Relaxed structures: I-42d ZnGeP2(100) on R-3c LaAlO3(01-12)

1 cell of ZnGeP2(100) on 2 of LaAlO3(01-12), with [010] along [2-1-10]; the film is strained by +0.0% and −1.5% in the plane and +0.8% along its normal. The learned potential PET-MAD placed the film on the substrate, for up to three pairs of terminations. DFT then relaxed up to 6 Å on each side of the interface, with the rest of the substrate held and the rest of the film rigid, and the same atoms of each slab alone.

The interface (20 Al, 18 Ge, 20 La, 60 O, 36 P and 18 Zn atoms), relaxed in r2SCAN+rVV10:
172
Lattice="0 5.3496 0 -10.6788 0 0 0 0 60.48" pbc="T T F"
O -5.372 0.325 7.717
O -0.032 0.325 7.717
La -5.372 2.429 7.99
La -0.033 2.429 7.99
O -9.407 3.896 9.51
O -6.712 3.921 9.501
O -4.068 3.896 9.51
O -1.373 3.921 9.501
Al -5.38 5.266 9.51
Al -0.04 5.266 9.51
O -9.363 1.389 9.751
O -6.704 1.41 9.754
O -4.024 1.389 9.751
O -1.364 1.41 9.754
Al -8.045 2.71 9.835
Al -2.706 2.71 9.835
La -8.055 0.03 11.45
La -2.716 0.03 11.45
O -5.37 5.194 11.481
O -0.031 5.194 11.481
La -5.383 2.684 11.575
La -0.044 2.684 11.575
O -8.037 2.849 11.603
O -2.698 2.849 11.603
O -6.78 1.262 13.323
O -1.441 1.262 13.323
O -9.45 1.413 13.323
O -4.111 1.413 13.323
Al -5.37 0 13.429
Al -0.031 0 13.429
Al -8.04 2.675 13.429
Al -2.7 2.675 13.429
O -6.629 3.937 13.535
O -1.29 3.937 13.535
O -9.299 4.087 13.535
O -3.96 4.087 13.535
La -8.035 0 15.319
La -2.695 0 15.319
O -5.365 0.15 15.319
O -0.025 0.15 15.319
O -8.035 2.524 15.319
O -2.695 2.524 15.319
La -5.365 2.675 15.319
La -0.025 2.675 15.319
O -9.44 3.937 17.102
O -4.1 3.937 17.102
O -6.77 4.087 17.102
O -1.431 4.087 17.102
Al -5.36 0 17.208
Al -0.02 0 17.208
Al -8.03 2.675 17.208
Al -2.69 2.675 17.208
O -9.289 1.262 17.314
O -3.95 1.262 17.314
O -6.619 1.413 17.314
O -1.28 1.413 17.314
La -8.024 0 19.098
La -2.685 0 19.098
La -5.355 2.675 19.098
La -0.015 2.675 19.098
O -8.024 2.825 19.098
O -2.685 2.825 19.098
O -5.355 5.199 19.098
O -0.015 5.199 19.098
O -6.76 1.262 20.881
O -1.42 1.262 20.881
O -9.43 1.413 20.881
O -4.09 1.413 20.881
Al -5.352 0.006 21.001
Al -0.015 0.002 20.995
Al -8.021 2.675 20.969
Al -2.68 2.675 20.97
O -6.619 3.949 21.101
O -1.275 3.946 21.091
O -9.288 4.093 21.112
O -3.943 4.093 21.119
O -8.039 2.508 22.821
O -2.643 2.513 22.827
La -0.004 2.675 22.836
O -0.035 0.143 22.936
O -5.362 0.169 22.925
La -5.345 2.68 22.862
La -7.992 5.339 22.966
La -2.683 5.338 22.974
Al -8.035 2.67 24.597
Al -2.697 2.663 24.603
O -6.71 3.982 24.649
O -4.01 3.971 24.609
O -9.375 3.958 24.669
Al -10.67 0.015 24.84
O -1.347 3.963 24.76
Al -5.335 0.038 24.866
O -9.38 1.431 24.912
O -6.687 1.443 24.89
O -4.03 1.442 24.896
O -1.338 1.418 24.923
La -0.068 2.699 26.449
La -5.445 2.78 26.479
O -5.305 5.064 26.66
O -10.599 5.172 26.735
Zn -4.362 0.051 28.287
Ge -9.708 5.335 28.287
P -8.099 3.895 28.689
P -2.746 3.974 29.086
P -5.638 1.681 29.208
P -0.3 1.572 29.257
Zn -6.898 0.025 30.365
Ge -1.602 0.099 30.523
Ge -4.171 2.772 30.545
Zn -9.457 2.894 30.504
P -8.168 1.444 31.825
P -5.528 4.151 31.845
P -2.856 1.456 31.907
P -0.173 4.18 31.857
Zn -4.222 0.125 33.243
Ge -9.529 0.164 33.215
Ge -6.85 2.808 33.197
Zn -1.502 2.819 33.229
P -5.532 1.493 34.587
P -0.19 1.46 34.587
P -8.201 4.151 34.56
P -2.86 4.152 34.612
Zn -6.87 0.138 35.956
Ge -1.522 0.14 35.955
Zn -9.531 2.815 35.956
Ge -4.198 2.814 35.955
P -2.861 1.476 37.297
P -5.529 4.134 37.324
P -0.193 4.168 37.325
P -8.2 1.477 37.35
Ge -9.537 0.139 38.692
Zn -4.192 0.14 38.693
Ge -6.862 2.814 38.693
Zn -1.531 2.813 38.694
P -8.201 4.151 40.035
P -5.532 1.493 40.063
P -0.19 1.46 40.062
P -2.86 4.152 40.088
Zn -6.87 0.138 41.431
Ge -1.522 0.14 41.43
Zn -9.531 2.815 41.431
Ge -4.198 2.814 41.43
P -8.2 1.477 42.825
P -2.861 1.476 42.772
P -5.529 4.134 42.799
P -0.193 4.168 42.8
Ge -9.537 0.139 44.167
Zn -4.192 0.14 44.168
Ge -6.862 2.814 44.168
Zn -1.531 2.813 44.169
P -5.532 1.493 45.538
P -0.19 1.46 45.537
P -8.201 4.151 45.51
P -2.86 4.152 45.563
Zn -6.844 0.114 46.939
Ge -1.537 0.148 46.913
Zn -9.482 2.755 46.866
Ge -4.224 2.848 46.917
P -2.883 1.527 48.247
P -0.159 4.102 48.162
P -8.206 1.447 48.301
P -5.506 4.149 48.363
Ge -9.548 0.039 49.579
Zn -1.519 2.894 49.629
Zn -4.242 0.307 49.745
Ge -6.862 2.748 49.71
P -0.628 1.01 50.85
P -2.223 4.767 50.923
P -8.441 3.925 51.052
P -5.399 1.759 51.224
Zn -6.882 0.14 51.419
Ge -0.92 5.046 52.78

The strained slab of I-42d ZnGeP2(100) alone (18 Ge, 36 P and 18 Zn atoms), relaxed in r2SCAN+rVV10:
72
Lattice="0 5.3496 0 -10.6788 0 0 0 0 40.32" pbc="T T F"
Ge -10.26 4.975 7.476
Zn -4.234 0.163 8.763
P -5.721 1.78 8.991
P -2.684 3.942 9.175
P -8.902 4.806 9.303
P -10.474 1.02 9.385
Zn -6.838 0.321 10.493
Ge -4.252 2.752 10.512
Ge -1.573 0.051 10.641
Zn -9.586 2.909 10.611
P -2.913 1.454 11.918
P -5.596 4.155 11.858
P -8.221 1.538 11.964
P -0.28 4.118 12.048
Zn -4.27 0.125 13.291
Ge -9.575 0.16 13.308
Ge -6.886 2.86 13.309
Zn -1.635 2.762 13.358
P -5.58 1.507 14.683
P -0.238 1.474 14.682
P -8.249 4.165 14.655
P -2.908 4.166 14.708
Ge -4.246 2.828 16.05
Zn -6.918 0.152 16.051
Ge -1.571 0.154 16.051
Zn -9.579 2.829 16.051
P -8.248 1.491 17.445
P -2.91 1.491 17.393
P -5.577 4.149 17.42
P -0.241 4.182 17.42
Ge -9.585 0.153 18.788
Zn -4.24 0.155 18.789
Ge -6.91 2.829 18.788
Zn -1.579 2.827 18.789
P -8.249 4.165 20.13
P -5.58 1.507 20.158
P -0.238 1.474 20.157
P -2.908 4.166 20.183
Zn -6.918 0.152 21.526
Ge -1.571 0.154 21.526
Zn -9.579 2.829 21.526
Ge -4.246 2.828 21.525
P -8.248 1.491 22.921
P -2.91 1.491 22.868
P -5.577 4.149 22.895
P -0.241 4.182 22.895
Ge -9.585 0.153 24.263
Zn -4.24 0.155 24.264
Ge -6.91 2.829 24.263
Zn -1.579 2.827 24.264
P -5.58 1.507 25.633
P -0.238 1.474 25.632
P -8.249 4.165 25.605
P -2.908 4.166 25.658
Zn -6.892 0.128 27.034
Ge -1.585 0.162 27.008
Zn -9.53 2.769 26.961
Ge -4.272 2.862 27.012
P -2.931 1.542 28.342
P -0.207 4.116 28.257
P -8.254 1.462 28.397
P -5.554 4.163 28.459
Ge -9.596 0.053 29.674
Zn -1.567 2.908 29.724
Zn -4.29 0.321 29.841
Ge -6.91 2.762 29.805
P -0.676 1.024 30.946
P -2.271 4.782 31.019
P -8.489 3.939 31.147
P -5.447 1.773 31.319
Zn -6.93 0.154 31.514
Ge -0.968 5.061 32.876

The interface (20 Al, 18 Ge, 20 La, 60 O, 36 P and 18 Zn atoms), relaxed in r2SCAN+rVV10:
172
Lattice="0 5.3496 0 -10.6788 0 0 0 0 60.48" pbc="T T F"
O -5.372 0.325 7.91
O -0.032 0.325 7.91
La -5.372 2.429 8.182
La -0.033 2.429 8.182
O -9.407 3.896 9.703
O -6.712 3.921 9.693
O -4.068 3.896 9.703
O -1.373 3.921 9.693
Al -5.38 5.266 9.702
Al -0.04 5.266 9.702
O -9.363 1.389 9.943
O -6.704 1.41 9.946
O -4.024 1.389 9.943
O -1.364 1.41 9.946
Al -8.045 2.71 10.027
Al -2.706 2.71 10.027
La -8.055 0.03 11.642
La -2.716 0.03 11.642
O -5.37 5.194 11.674
O -0.031 5.194 11.674
La -5.383 2.684 11.767
La -0.044 2.684 11.767
O -8.037 2.849 11.795
O -2.698 2.849 11.795
O -6.78 1.262 13.515
O -1.441 1.262 13.515
O -9.45 1.413 13.515
O -4.111 1.413 13.515
Al -5.37 0 13.621
Al -0.031 0 13.621
Al -8.04 2.675 13.621
Al -2.7 2.675 13.621
O -6.629 3.937 13.728
O -1.29 3.937 13.728
O -9.299 4.087 13.728
O -3.96 4.087 13.728
La -8.035 0 15.511
La -2.695 0 15.511
O -5.365 0.15 15.511
O -0.025 0.15 15.511
O -8.035 2.524 15.511
O -2.695 2.524 15.511
La -5.365 2.675 15.511
La -0.025 2.675 15.511
O -9.44 3.937 17.294
O -4.1 3.937 17.294
O -6.77 4.087 17.294
O -1.431 4.087 17.294
Al -5.36 0 17.401
Al -0.02 0 17.401
Al -8.03 2.675 17.401
Al -2.69 2.675 17.401
O -9.289 1.262 17.507
O -3.95 1.262 17.507
O -6.619 1.413 17.507
O -1.28 1.413 17.507
La -8.024 0 19.29
La -2.685 0 19.29
La -5.355 2.675 19.29
La -0.015 2.675 19.29
O -8.024 2.825 19.29
O -2.685 2.825 19.29
O -5.355 5.199 19.29
O -0.015 5.199 19.29
O -6.76 1.262 21.073
O -1.42 1.262 21.073
O -9.43 1.413 21.073
O -4.09 1.413 21.073
Al -5.347 0.005 21.188
Al -8.013 2.68 21.152
Al -2.692 2.679 21.165
Al -0.012 5.339 21.176
O -1.28 3.936 21.277
O -6.605 3.951 21.288
O -9.273 4.089 21.273
O -3.946 4.101 21.296
O -8.004 2.541 23.004
O -2.732 2.548 23.038
La -0.011 2.66 22.996
O -10.667 0.083 23.07
O -5.347 0.159 23.141
La -5.334 2.681 23.061
La -7.984 5.337 23.137
La -2.711 5.341 23.184
Al -8 2.662 24.776
Al -2.682 2.664 24.847
Al 0 0.001 24.925
O -1.309 1.41 24.922
O -9.371 3.935 24.925
O -4.048 3.949 24.925
O -6.695 3.972 24.864
O -1.322 3.957 24.875
O -9.325 1.381 24.971
Al -5.382 0.008 25.139
O -6.655 1.448 25.133
O -4.016 1.397 25.158
La 0.001 2.616 26.562
La -5.3 2.726 26.705
O -0.093 0.159 26.79
O -5.505 5.032 27.009
P -2.481 3.138 28.077
P -9.874 5.104 28.094
Zn -5.245 5.149 28.918
Ge -3.579 1.587 29.432
Ge -0.995 4.391 29.448
Zn -9.118 1.472 29.569
P -7.281 0.445 30.537
P -4.808 3.242 30.53
P -10.171 3.135 30.733
P -2.105 0.499 30.83
Ge -6.14 1.934 31.947
Ge -8.711 4.498 31.961
Zn -3.524 4.488 32.059
Zn -0.756 1.808 32.165
P -10.056 0.436 33.398
P -4.834 0.572 33.364
P -7.462 3.171 33.364
P -2.14 3.183 33.429
Zn -8.787 1.834 34.758
Ge -3.453 1.833 34.757
Zn -6.125 4.507 34.758
Ge -0.778 4.508 34.758
P -2.117 0.496 36.099
P -10.127 3.187 36.127
P -4.784 3.154 36.127
P -7.455 0.496 36.152
Ge -6.117 1.834 37.495
Zn -0.786 1.832 37.496
Ge -8.792 4.508 37.494
Zn -3.447 4.509 37.496
P -7.456 3.171 38.837
P -10.124 0.479 38.864
P -4.787 0.512 38.865
P -2.115 3.171 38.89
Zn -8.787 1.834 40.233
Ge -3.453 1.833 40.232
Zn -6.125 4.507 40.233
Ge -0.778 4.508 40.233
P -7.455 0.496 41.627
P -2.117 0.496 41.575
P -10.127 3.187 41.602
P -4.784 3.154 41.602
Ge -6.117 1.834 42.97
Zn -0.786 1.832 42.971
Ge -8.792 4.508 42.97
Zn -3.447 4.509 42.971
P -10.124 0.479 44.339
P -4.787 0.512 44.34
P -7.456 3.171 44.312
P -2.115 3.171 44.365
Zn -8.787 1.834 45.708
Ge -3.453 1.833 45.707
Zn -6.125 4.507 45.709
Ge -0.778 4.508 45.708
P -2.096 0.532 47.027
P -7.458 0.477 47.109
P -4.855 3.119 47.084
P -10.091 3.174 47.077
Zn -3.499 4.579 48.316
Ge -6.154 1.756 48.514
Zn -0.734 1.815 48.468
Ge -8.748 4.477 48.469
P -2.151 3.277 49.607
P -10.111 0.36 49.843
P -4.672 0.58 49.858
P -7.448 3.134 49.928
Zn -5.409 3.978 50.861
Zn -9.302 2.127 51.054
Ge -3.57 2.268 51.126
Ge -1.002 4.563 51.156
P -1.854 1.186 52.495
P -0.257 2.774 52.586

The strained slab of I-42d ZnGeP2(100) alone (18 Ge, 36 P and 18 Zn atoms), relaxed in r2SCAN+rVV10:
72
Lattice="0 5.3496 0 -10.6788 0 0 0 0 38.4" pbc="T T F"
P -0.275 0.896 6.858
P -1.864 2.493 6.953
Ge -3.593 1.413 8.315
Ge -1.005 4.448 8.287
Zn -9.331 1.516 8.412
Zn -5.431 5.045 8.571
P -7.47 0.524 9.496
P -4.7 3.09 9.57
P -10.144 3.289 9.605
P -2.181 0.377 9.816
Ge -6.178 1.91 10.919
Zn -0.772 1.835 10.963
Ge -8.763 4.527 10.959
Zn -3.531 4.422 11.117
P -10.113 0.489 12.346
P -4.874 0.544 12.343
P -7.479 3.184 12.323
P -2.115 3.129 12.403
Zn -8.805 1.827 13.725
Ge -3.471 1.826 13.724
Zn -6.144 4.5 13.725
Ge -0.796 4.501 13.725
P -7.473 0.489 15.119
P -2.135 0.489 15.066
P -4.803 3.146 15.094
P -10.145 3.18 15.094
Ge -6.136 1.827 16.462
Zn -0.804 1.825 16.463
Ge -8.811 4.501 16.461
Zn -3.466 4.502 16.463
P -10.142 0.472 17.831
P -4.806 0.505 17.832
P -7.475 3.163 17.804
P -2.134 3.164 17.857
Zn -8.805 1.827 19.2
Ge -3.471 1.826 19.199
Zn -6.144 4.5 19.2
Ge -0.796 4.501 19.2
P -2.135 0.489 20.542
P -7.473 0.489 20.594
P -4.803 3.146 20.569
P -10.145 3.18 20.569
Ge -6.136 1.827 21.937
Zn -0.804 1.825 21.938
Ge -8.811 4.501 21.936
Zn -3.466 4.502 21.938
P -10.142 0.472 23.306
P -4.806 0.505 23.307
P -7.475 3.163 23.279
P -2.134 3.164 23.332
Zn -8.805 1.827 24.675
Ge -3.471 1.826 24.674
Zn -6.144 4.5 24.675
Ge -0.796 4.501 24.675
P -2.115 0.525 25.994
P -10.11 3.167 26.044
P -7.477 0.47 26.076
P -4.873 3.111 26.051
Zn -3.518 4.572 27.283
Zn -0.752 1.807 27.435
Ge -8.766 4.47 27.436
Ge -6.173 1.749 27.481
P -2.17 3.27 28.574
P -10.129 0.353 28.81
P -4.69 0.573 28.825
P -7.466 3.127 28.894
Zn -5.428 3.97 29.828
Zn -9.321 2.12 30.021
Ge -3.589 2.26 30.093
Ge -1.021 4.556 30.123
P -1.872 1.179 31.462
P -0.275 2.767 31.553
